Relaxed crystal structures

Na8HfO6 (R-3), relaxed in r2SCAN:
{"group": "R-3", "cell": {"a": 6.247, "c": 16.878}, "sites": [["Na", "6c", 0, 0, 0.3414], ["Na", "18f", 0.0232, 0.3872, 0.8831], ["Hf", "3a", 0, 0, 0], ["O", "18f", 0.0142, 0.2906, 0.0728]]}

Li8HfO6 (P63cm), relaxed in r2SCAN:
{"group": "P6_3cm", "cell": {"a": 5.645, "c": 10.727}, "sites": [["Li", "6c", 0.4157, 0, 0.068], ["Li", "6c", 0.3183, 0, 0.4262], ["Li", "4b", "1/3", "2/3", 0.2897], ["Hf", "2a", 0, 0, 0.198], ["O", "2a", 0, 0, 0.0145], ["O", "4b", "1/3", "2/3", 0.4817], ["O", "6c", 0.3314, 0, 0.2458]]}

Na8SiO6 (P63cm), relaxed in r2SCAN:
{"group": "P6_3cm", "cell": {"a": 6.183, "c": 12.388}, "sites": [["Na", "6c", 0.3932, 0, 0.07], ["Na", "6c", 0.2901, 0, 0.4222], ["Na", "4b", "1/3", "2/3", 0.2789], ["Si", "2a", 0, 0, 0.1957], ["O", "2a", 0, 0, 0.0602], ["O", "4b", "1/3", "2/3", 0.4697], ["O", "6c", 0.2529, 0, 0.2385]]}

Li8ThO6 (R-3), relaxed in r2SCAN:
{"group": "R-3", "cell": {"a": 5.652, "c": 16.528}, "sites": [["Li", "6c", 0, 0, 0.3717], ["Li", "18f", 0.0289, 0.3829, 0.8741], ["Th", "3a", 0, 0, 0], ["O", "18f", 0.0226, 0.3301, 0.0885]]}

Na8UO6 (R-3), relaxed in r2SCAN:
{"group": "R-3", "cell": {"a": 6.381, "c": 17.466}, "sites": [["Na", "6c", 0, 0, 0.3422], ["Na", "18f", 0.0213, 0.3822, 0.8814], ["U", "3a", 0, 0, 0], ["O", "18f", 0.0135, 0.3024, 0.0762]]}

Na8WO6 (R-3), relaxed in r2SCAN:
{"group": "R-3", "cell": {"a": 5.702, "c": 25.617}, "sites": [["Na", "6c", 0, 0, 0.3333], ["Na", "18f", -0.0019, 0.3545, 0.9055], ["W", "3a", 0, 0, 0], ["O", "18f", -0.0011, 0.2786, 0.0442]]}

Ba8SiO6 (I4/mmm), relaxed in r2SCAN:
{"group": "I4/mmm", "cell": {"a": 5.531, "c": 49.117}, "sites": [["Ba", "2a", 0, 0, 0], ["Ba", "2b", 0, 0, 0.5], ["Ba", "8g", 0, 0.5, 0.0565], ["Ba", "4e", 0, 0, 0.1137], ["Ba", "4e", 0, 0, 0.3885], ["Ba", "8g", 0, 0.5, 0.1702], ["Ba", "4e", 0, 0, 0.2268], ["Si", "4e", 0, 0, 0.2936], ["O", "4c", 0, 0.5, 0], ["O", "4e", 0, 0, 0.0559], ["O", "4e", 0, 0, 0.4423], ["O", "8g", 0, 0.5, 0.1126], ["O", "4e", 0, 0, 0.1685]]}

Ba8SnO6 (I4/mmm), relaxed in r2SCAN:
{"group": "I4/mmm", "cell": {"a": 5.541, "c": 50.423}, "sites": [["Ba", "2a", 0, 0, 0], ["Ba", "2b", 0, 0, 0.5], ["Ba", "8g", 0, 0.5, 0.055], ["Ba", "4e", 0, 0, 0.1107], ["Ba", "4e", 0, 0, 0.3917], ["Ba", "8g", 0, 0.5, 0.1656], ["Ba", "4e", 0, 0, 0.2234], ["Sn", "4e", 0, 0, 0.2931], ["O", "4c", 0, 0.5, 0], ["O", "4e", 0, 0, 0.0544], ["O", "4e", 0, 0, 0.4439], ["O", "8g", 0, 0.5, 0.1096], ["O", "4e", 0, 0, 0.1638]]}

Ra8SnO6 (I4/mmm), relaxed in r2SCAN:
{"group": "I4/mmm", "cell": {"a": 5.718, "c": 52.277}, "sites": [["Ra", "2a", 0, 0, 0], ["Ra", "2b", 0, 0, 0.5], ["Ra", "8g", 0, 0.5, 0.055], ["Ra", "4e", 0, 0, 0.1107], ["Ra", "4e", 0, 0, 0.3916], ["Ra", "8g", 0, 0.5, 0.1658], ["Ra", "4e", 0, 0, 0.2241], ["Sn", "4e", 0, 0, 0.2931], ["O", "4c", 0, 0.5, 0], ["O", "4e", 0, 0, 0.0542], ["O", "4e", 0, 0, 0.4437], ["O", "8g", 0, 0.5, 0.1093], ["O", "4e", 0, 0, 0.1635]]}

Ba8SnO6 (Cmcm), relaxed in r2SCAN:
{"group": "Cmcm", "cell": {"a": 5.52, "b": 101.088, "c": 5.52}, "sites": [["Ba", "4c", 0, 0.0137, 0.25], ["Ba", "4c", 0, 0.4863, 0.25], ["O", "4c", 0, 0.9861, 0.25], ["O", "4c", 0, 0.5137, 0.25], ["Ba", "4c", 0, 0.959, 0.25], ["Ba", "4c", 0, 0.541, 0.25], ["O", "4c", 0, 0.0411, 0.25], ["O", "4c", 0, 0.4584, 0.25], ["Ba", "4c", 0, 0.0685, 0.25], ["Ba", "4c", 0, 0.4316, 0.25], ["O", "4c", 0, 0.9309, 0.25], ["O", "4c", 0, 0.569, 0.25], ["Ba", "4c", 0, 0.9041, 0.25], ["Ba", "4c", 0, 0.5959, 0.25], ["O", "4c", 0, 0.0959, 0.25], ["O", "4c", 0, 0.4027, 0.25], ["Ba", "4c", 0, 0.1238, 0.25], ["Ba", "4c", 0, 0.3773, 0.25], ["O", "4c", 0, 0.8756, 0.25], ["O", "4c", 0, 0.6244, 0.25], ["Ba", "4c", 0, 0.8485, 0.25], ["Ba", "4c", 0, 0.6515, 0.25], ["O", "4c", 0, 0.1503, 0.25], ["Ba", "4c", 0, 0.1785, 0.25], ["Sn", "4c", 0, 0.3252, 0.25], ["Ba", "4c", 0, 0.7939, 0.25], ["Ba", "4c", 0, 0.7061, 0.25], ["O", "4c", 0, 0.2035, 0.25], ["Ba", "4c", 0, 0.2371, 0.25], ["Sn", "4c", 0, 0.2717, 0.25]]}

Ba8SnO6 (Amm2), relaxed in r2SCAN:
{"group": "Amm2", "cell": {"a": 5.587, "b": 5.504, "c": 26.6}, "sites": [["Ba", "2a", 0, 0, 0], ["Sn", "2b", 0.5, 0, 0.4985], ["Ba", "2a", 0, 0, 0.6032], ["Ba", "2b", 0.5, 0, 0.1016], ["O", "2a", 0, 0, 0.0981], ["Ba", "2a", 0, 0, 0.1968], ["O", "2a", 0, 0, 0.6923], ["O", "2b", 0.5, 0, 0.1915], ["Ba", "2a", 0, 0, 0.7912], ["Ba", "2b", 0.5, 0, 0.2824], ["O", "2a", 0, 0, 0.3023], ["O", "2b", 0.5, 0, 0.8123], ["Ba", "2a", 0, 0, 0.3982], ["Ba", "2b", 0.5, 0, 0.9028], ["O", "2a", 0, 0, 0.9016]]}
